Relaxed crystal structures

Mn2VO4 (P41), relaxed in r2SCAN+U:
{"group": "P4_1", "cell": {"a": 6.098, "c": 8.571}, "sites": [["Mn", "4a", 0.0023, 0.2554, 0], ["Mn", "4a", 0.2498, 0.2531, 0.3662], ["V", "4a", 0.2497, 0.4926, 0.7438], ["O", "4a", 0.0351, 0.2836, 0.7406], ["O", "4a", 0.0372, 0.7362, 0.7455], ["O", "4a", 0.2644, 0.5176, 0.5105], ["O", "4a", 0.2797, 0.4843, 0.9711]]}
